Relaxed structures from a DFT study of Ta(NH2)(HI)I2 adsorbed on N-terminated ε-TaN(10-11)

They can include metastable forms and reference structures, such as a clean host or a free molecule. Learned potentials proposed many of the starting structures, and made any amorphous part.

A slab (H3I3N49Ta49), relaxed in rev-vdW-DF2 with the first 56 atoms held:
104
Lattice="10.7408 0 0 0 10.4199 0 0 0 27.5" pbc="T T F"
N 3.712 1.023 6
N 9.083 3.628 6
N 3.712 6.233 6
N 9.083 8.838 6
Ta 5.541 0 6.553
Ta 0.17 2.605 6.553
Ta 5.541 5.21 6.553
Ta 0.17 7.815 6.553
Ta 2.224 0 6.961
N 7.594 0.559 6.961
Ta 7.594 2.605 6.961
N 2.224 3.164 6.961
Ta 2.224 5.21 6.961
N 7.594 5.769 6.961
Ta 7.594 7.815 6.961
N 2.224 8.374 6.961
Ta 9.648 0 7.369
Ta 4.277 2.605 7.369
Ta 9.648 5.21 7.369
Ta 4.277 7.815 7.369
N 0.735 1.023 7.922
N 6.106 3.628 7.922
N 0.735 6.233 7.922
N 6.106 8.838 7.922
N 5.292 1.023 8.447
N 10.662 3.628 8.447
N 5.292 6.233 8.447
N 10.662 8.838 8.447
Ta 7.12 0 9
Ta 1.75 2.605 9
Ta 7.12 5.21 9
Ta 1.75 7.815 9
Ta 3.803 0 9.408
N 9.174 0.559 9.408
Ta 9.174 2.605 9.408
N 3.803 3.164 9.408
Ta 3.803 5.21 9.408
N 9.174 5.769 9.408
Ta 9.174 7.815 9.408
N 3.803 8.374 9.408
Ta 0.486 0 9.816
Ta 5.857 2.605 9.816
Ta 0.486 5.21 9.816
Ta 5.857 7.815 9.816
N 2.315 1.023 10.369
N 7.685 3.628 10.369
N 2.315 6.233 10.369
N 7.685 8.838 10.369
N 6.872 1.023 10.894
N 1.501 3.628 10.894
N 6.872 6.233 10.894
N 1.501 8.838 10.894
Ta 8.7 0 11.447
Ta 3.33 2.605 11.447
Ta 8.7 5.21 11.447
Ta 3.33 7.815 11.447
Ta 5.387 5.205 11.839
N 0.017 5.778 11.819
N 0.011 0.555 11.857
Ta 0.018 2.6 11.863
N 5.384 3.167 11.858
Ta 0.013 7.809 11.854
N 5.388 8.368 11.856
Ta 5.392 10.408 11.854
Ta 2.071 0.005 12.263
Ta 7.439 2.597 12.264
Ta 2.071 5.199 12.259
Ta 7.45 7.816 12.284
N 3.902 1.024 12.787
N 9.263 3.636 12.783
N 3.914 6.228 12.795
N 9.267 8.83 12.823
N 3.03 3.586 13.347
N 8.392 6.197 13.337
N 3.05 8.819 13.338
N 8.419 0.969 13.381
Ta 4.966 2.634 13.92
Ta 10.332 5.242 13.874
Ta 5.002 7.812 13.944
Ta 10.38 10.401 13.919
Ta 1.51 7.791 14.245
N 1.637 0.635 14.31
Ta 1.448 2.646 14.302
N 6.989 3.154 14.284
N 1.632 5.78 14.279
N 7.002 8.419 14.311
Ta 6.836 10.418 14.266
Ta 6.974 5.163 14.489
Ta 3.721 0.045 14.59
Ta 9.05 2.647 14.624
Ta 3.731 5.25 14.608
Ta 9.085 7.74 14.698
N 0.046 8.774 15.118
N 5.346 0.989 15.167
N 5.332 6.216 15.184
N 10.715 3.703 15.299
Ta 9.326 4.84 16.478
N 7.194 4.722 16.633
H 6.775 3.81 16.847
H 6.718 5.432 17.199
I 8.952 2.083 17.483
I 8.729 7.515 17.532
I 1.159 5.234 17.783
H 0.961 6.757 18.439

A slab (H3I3N49Ta49), relaxed in rev-vdW-DF2 with the first 56 atoms held:
104
Lattice="10.7408 0 0 0 10.4199 0 0 0 27.5" pbc="T T F"
N 3.712 1.023 6
N 9.083 3.628 6
N 3.712 6.233 6
N 9.083 8.838 6
Ta 5.541 0 6.553
Ta 0.17 2.605 6.553
Ta 5.541 5.21 6.553
Ta 0.17 7.815 6.553
Ta 2.224 0 6.961
N 7.594 0.559 6.961
Ta 7.594 2.605 6.961
N 2.224 3.164 6.961
Ta 2.224 5.21 6.961
N 7.594 5.769 6.961
Ta 7.594 7.815 6.961
N 2.224 8.374 6.961
Ta 9.648 0 7.369
Ta 4.277 2.605 7.369
Ta 9.648 5.21 7.369
Ta 4.277 7.815 7.369
N 0.735 1.023 7.922
N 6.106 3.628 7.922
N 0.735 6.233 7.922
N 6.106 8.838 7.922
N 5.292 1.023 8.447
N 10.662 3.628 8.447
N 5.292 6.233 8.447
N 10.662 8.838 8.447
Ta 7.12 0 9
Ta 1.75 2.605 9
Ta 7.12 5.21 9
Ta 1.75 7.815 9
Ta 3.803 0 9.408
N 9.174 0.559 9.408
Ta 9.174 2.605 9.408
N 3.803 3.164 9.408
Ta 3.803 5.21 9.408
N 9.174 5.769 9.408
Ta 9.174 7.815 9.408
N 3.803 8.374 9.408
Ta 0.486 0 9.816
Ta 5.857 2.605 9.816
Ta 0.486 5.21 9.816
Ta 5.857 7.815 9.816
N 2.315 1.023 10.369
N 7.685 3.628 10.369
N 2.315 6.233 10.369
N 7.685 8.838 10.369
N 6.872 1.023 10.894
N 1.501 3.628 10.894
N 6.872 6.233 10.894
N 1.501 8.838 10.894
Ta 8.7 0 11.447
Ta 3.33 2.605 11.447
Ta 8.7 5.21 11.447
Ta 3.33 7.815 11.447
Ta 5.395 10.397 11.85
N 0.018 0.552 11.863
Ta 0.025 2.6 11.86
N 5.381 3.152 11.85
Ta 5.378 5.199 11.853
N 0.008 5.773 11.856
Ta 0.027 7.813 11.862
N 5.38 8.351 11.858
Ta 2.08 0.004 12.269
Ta 7.436 2.604 12.263
Ta 2.051 5.198 12.279
Ta 7.437 7.815 12.264
N 3.917 1.024 12.776
N 9.265 3.638 12.795
N 3.875 6.233 12.787
N 9.273 8.837 12.794
N 8.433 1.008 13.333
N 3.07 8.815 13.33
N 3.072 3.576 13.383
N 8.391 6.213 13.378
Ta 10.35 0.022 13.948
Ta 4.999 2.547 13.899
Ta 10.279 5.225 13.901
Ta 4.967 7.776 13.928
N 1.659 0.574 14.291
Ta 1.49 2.579 14.275
N 6.997 3.157 14.326
Ta 6.833 5.174 14.262
N 1.554 5.824 14.297
Ta 1.534 7.864 14.313
N 6.994 8.384 14.32
Ta 6.9 10.397 14.259
Ta 9.108 2.642 14.589
Ta 9.042 7.891 14.619
Ta 3.727 10.385 14.622
Ta 3.627 5.194 14.662
N 5.412 0.936 15.133
N 5.373 6.137 15.157
N 10.728 8.828 15.164
N 0.002 3.621 15.336
N 9.945 6.254 15.933
Ta 1.238 4.959 16.196
H 9.287 5.742 16.532
H 10.456 6.932 16.525
I 3.355 3.156 16.765
I 3.051 8.882 16.871
H 1.755 9.7 17.713
I 1.125 5.759 18.826

A slab (H3I3N49Ta49), relaxed in rev-vdW-DF2 with the first 56 atoms held:
104
Lattice="10.7408 0 0 0 10.4199 0 0 0 27.5" pbc="T T F"
N 3.712 1.023 6
N 9.083 3.628 6
N 3.712 6.233 6
N 9.083 8.838 6
Ta 5.541 0 6.553
Ta 0.17 2.605 6.553
Ta 5.541 5.21 6.553
Ta 0.17 7.815 6.553
Ta 2.224 0 6.961
N 7.594 0.559 6.961
Ta 7.594 2.605 6.961
N 2.224 3.164 6.961
Ta 2.224 5.21 6.961
N 7.594 5.769 6.961
Ta 7.594 7.815 6.961
N 2.224 8.374 6.961
Ta 9.648 0 7.369
Ta 4.277 2.605 7.369
Ta 9.648 5.21 7.369
Ta 4.277 7.815 7.369
N 0.735 1.023 7.922
N 6.106 3.628 7.922
N 0.735 6.233 7.922
N 6.106 8.838 7.922
N 5.292 1.023 8.447
N 10.662 3.628 8.447
N 5.292 6.233 8.447
N 10.662 8.838 8.447
Ta 7.12 0 9
Ta 1.75 2.605 9
Ta 7.12 5.21 9
Ta 1.75 7.815 9
Ta 3.803 0 9.408
N 9.174 0.559 9.408
Ta 9.174 2.605 9.408
N 3.803 3.164 9.408
Ta 3.803 5.21 9.408
N 9.174 5.769 9.408
Ta 9.174 7.815 9.408
N 3.803 8.374 9.408
Ta 0.486 0 9.816
Ta 5.857 2.605 9.816
Ta 0.486 5.21 9.816
Ta 5.857 7.815 9.816
N 2.315 1.023 10.369
N 7.685 3.628 10.369
N 2.315 6.233 10.369
N 7.685 8.838 10.369
N 6.872 1.023 10.894
N 1.501 3.628 10.894
N 6.872 6.233 10.894
N 1.501 8.838 10.894
Ta 8.7 0 11.447
Ta 3.33 2.605 11.447
Ta 8.7 5.21 11.447
Ta 3.33 7.815 11.447
N 5.391 3.165 11.845
Ta 5.379 5.209 11.848
N 0.014 5.784 11.828
Ta 0.008 7.818 11.843
N 0.015 0.564 11.857
Ta 0.021 2.609 11.872
N 5.387 8.359 11.857
Ta 5.395 10.398 11.851
Ta 2.07 0.008 12.268
Ta 7.447 2.597 12.258
Ta 2.065 5.207 12.262
Ta 7.443 7.811 12.283
N 3.906 1.015 12.78
N 9.269 3.642 12.789
N 3.896 6.227 12.805
N 9.264 8.836 12.818
N 3.057 3.585 13.307
N 3.052 8.819 13.339
N 8.418 0.967 13.372
N 8.378 6.191 13.35
Ta 4.987 2.61 13.895
Ta 10.314 5.247 13.893
Ta 4.995 7.773 13.949
Ta 10.387 10.412 13.916
N 1.588 5.824 14.243
Ta 1.505 7.805 14.242
N 1.65 0.653 14.325
N 6.992 3.151 14.272
N 6.983 8.396 14.3
Ta 6.845 10.4 14.262
Ta 1.524 2.685 14.378
Ta 6.944 5.152 14.464
Ta 3.716 0.049 14.591
Ta 9.064 2.64 14.621
Ta 3.695 5.155 14.637
Ta 9.087 7.777 14.689
N 0.038 8.791 15.115
N 5.357 0.981 15.152
N 5.294 6.17 15.193
N 10.688 3.72 15.293
H 2.551 3.855 15.652
N 7.237 4.742 16.643
Ta 9.374 4.773 16.585
H 6.787 3.833 16.809
H 6.752 5.441 17.215
I 8.829 1.968 17.39
I 8.658 7.525 17.451
I 0.696 4.998 18.344

A slab (H3I3N49Ta49), relaxed in rev-vdW-DF2 with the first 56 atoms held:
104
Lattice="10.7408 0 0 0 10.4199 0 0 0 27.5" pbc="T T F"
N 3.712 1.023 6
N 9.083 3.628 6
N 3.712 6.233 6
N 9.083 8.838 6
Ta 5.541 0 6.553
Ta 0.17 2.605 6.553
Ta 5.541 5.21 6.553
Ta 0.17 7.815 6.553
Ta 2.224 0 6.961
N 7.594 0.559 6.961
Ta 7.594 2.605 6.961
N 2.224 3.164 6.961
Ta 2.224 5.21 6.961
N 7.594 5.769 6.961
Ta 7.594 7.815 6.961
N 2.224 8.374 6.961
Ta 9.648 0 7.369
Ta 4.277 2.605 7.369
Ta 9.648 5.21 7.369
Ta 4.277 7.815 7.369
N 0.735 1.023 7.922
N 6.106 3.628 7.922
N 0.735 6.233 7.922
N 6.106 8.838 7.922
N 5.292 1.023 8.447
N 10.662 3.628 8.447
N 5.292 6.233 8.447
N 10.662 8.838 8.447
Ta 7.12 0 9
Ta 1.75 2.605 9
Ta 7.12 5.21 9
Ta 1.75 7.815 9
Ta 3.803 0 9.408
N 9.174 0.559 9.408
Ta 9.174 2.605 9.408
N 3.803 3.164 9.408
Ta 3.803 5.21 9.408
N 9.174 5.769 9.408
Ta 9.174 7.815 9.408
N 3.803 8.374 9.408
Ta 0.486 0 9.816
Ta 5.857 2.605 9.816
Ta 0.486 5.21 9.816
Ta 5.857 7.815 9.816
N 2.315 1.023 10.369
N 7.685 3.628 10.369
N 2.315 6.233 10.369
N 7.685 8.838 10.369
N 6.872 1.023 10.894
N 1.501 3.628 10.894
N 6.872 6.233 10.894
N 1.501 8.838 10.894
Ta 8.7 0 11.447
Ta 3.33 2.605 11.447
Ta 8.7 5.21 11.447
Ta 3.33 7.815 11.447
Ta 0.016 2.6 11.839
N 5.387 3.173 11.819
N 0.014 0.562 11.858
Ta 5.383 5.204 11.854
N 0.018 5.763 11.856
Ta 0.021 7.803 11.854
N 5.381 8.37 11.857
Ta 5.388 10.415 11.863
Ta 7.442 2.594 12.259
Ta 2.079 5.211 12.284
Ta 7.441 7.82 12.263
Ta 2.069 10.412 12.264
N 3.892 1.032 12.783
N 9.284 3.623 12.795
N 3.897 6.225 12.823
N 9.272 8.839 12.787
N 8.401 0.981 13.347
N 3.022 3.592 13.337
N 8.421 6.213 13.338
N 3.049 8.784 13.381
Ta 10.336 0.029 13.92
Ta 4.961 2.637 13.874
Ta 10.373 5.208 13.944
Ta 5.01 7.796 13.919
Ta 6.881 5.186 14.245
Ta 6.818 0.041 14.302
N 1.619 0.549 14.284
N 7.002 3.175 14.279
N 1.631 5.814 14.311
Ta 1.466 7.813 14.266
N 7.008 8.45 14.31
Ta 1.604 2.558 14.489
Ta 3.68 0.043 14.623
Ta 9.101 2.645 14.608
Ta 9.091 7.86 14.59
Ta 3.715 5.136 14.698
N 5.416 6.169 15.118
N 10.703 3.611 15.185
N 10.717 8.804 15.167
N 5.344 1.098 15.299
Ta 3.955 2.235 16.478
N 1.823 2.117 16.633
H 1.405 1.204 16.848
H 1.347 2.826 17.199
I 3.36 4.909 17.532
I 3.58 9.898 17.483
I 6.529 2.626 17.788
H 6.327 4.15 18.44

A slab (H3I3N49Ta49), relaxed in rev-vdW-DF2 with the first 56 atoms held:
104
Lattice="10.7408 0 0 0 10.4199 0 0 0 27.5" pbc="T T F"
N 3.712 1.023 6
N 9.083 3.628 6
N 3.712 6.233 6
N 9.083 8.838 6
Ta 5.541 0 6.553
Ta 0.17 2.605 6.553
Ta 5.541 5.21 6.553
Ta 0.17 7.815 6.553
Ta 2.224 0 6.961
N 7.594 0.559 6.961
Ta 7.594 2.605 6.961
N 2.224 3.164 6.961
Ta 2.224 5.21 6.961
N 7.594 5.769 6.961
Ta 7.594 7.815 6.961
N 2.224 8.374 6.961
Ta 9.648 0 7.369
Ta 4.277 2.605 7.369
Ta 9.648 5.21 7.369
Ta 4.277 7.815 7.369
N 0.735 1.023 7.922
N 6.106 3.628 7.922
N 0.735 6.233 7.922
N 6.106 8.838 7.922
N 5.292 1.023 8.447
N 10.662 3.628 8.447
N 5.292 6.233 8.447
N 10.662 8.838 8.447
Ta 7.12 0 9
Ta 1.75 2.605 9
Ta 7.12 5.21 9
Ta 1.75 7.815 9
Ta 3.803 0 9.408
N 9.174 0.559 9.408
Ta 9.174 2.605 9.408
N 3.803 3.164 9.408
Ta 3.803 5.21 9.408
N 9.174 5.769 9.408
Ta 9.174 7.815 9.408
N 3.803 8.374 9.408
Ta 0.486 0 9.816
Ta 5.857 2.605 9.816
Ta 0.486 5.21 9.816
Ta 5.857 7.815 9.816
N 2.315 1.023 10.369
N 7.685 3.628 10.369
N 2.315 6.233 10.369
N 7.685 8.838 10.369
N 6.872 1.023 10.894
N 1.501 3.628 10.894
N 6.872 6.233 10.894
N 1.501 8.838 10.894
Ta 8.7 0 11.447
Ta 3.33 2.605 11.447
Ta 8.7 5.21 11.447
Ta 3.33 7.815 11.447
N 0.02 0.57 11.83
Ta 5.391 5.196 11.842
Ta 0.009 2.611 11.866
N 5.383 3.153 11.855
N 0.022 5.762 11.866
Ta 0.024 7.804 11.854
N 5.382 8.366 11.851
Ta 5.389 10.41 11.855
Ta 7.436 2.616 12.28
Ta 2.075 5.2 12.266
Ta 7.433 7.816 12.269
Ta 2.072 10.411 12.263
N 3.896 1.017 12.784
N 9.253 3.64 12.819
N 3.906 6.231 12.773
N 9.267 8.835 12.786
N 8.418 6.227 13.328
N 3.062 8.786 13.321
N 8.421 0.997 13.36
N 3.066 3.587 13.387
Ta 10.31 0.032 13.854
Ta 4.989 2.538 13.915
Ta 10.328 5.234 13.939
Ta 4.981 7.768 13.912
N 1.631 0.604 14.304
Ta 1.456 2.646 14.311
N 6.969 3.214 14.289
Ta 6.877 5.209 14.255
N 1.614 5.787 14.292
Ta 1.54 7.787 14.288
N 7.005 8.373 14.348
Ta 6.879 10.385 14.323
Ta 3.673 5.267 14.64
Ta 9.104 7.863 14.589
Ta 3.702 10.338 14.637
Ta 9.09 2.583 14.683
N 5.348 0.951 15.145
N 10.7 3.626 15.17
N 5.382 6.16 15.159
N 10.733 8.872 15.32
Ta 1.243 10.196 16.157
I 3.283 3.471 16.748
I 8.04 1.271 16.972
I 3.515 8.909 17.216
N 1.053 0.662 17.945
H 0.255 1.275 18.137
H 3.929 9.838 18.683
H 1.666 0.642 18.764
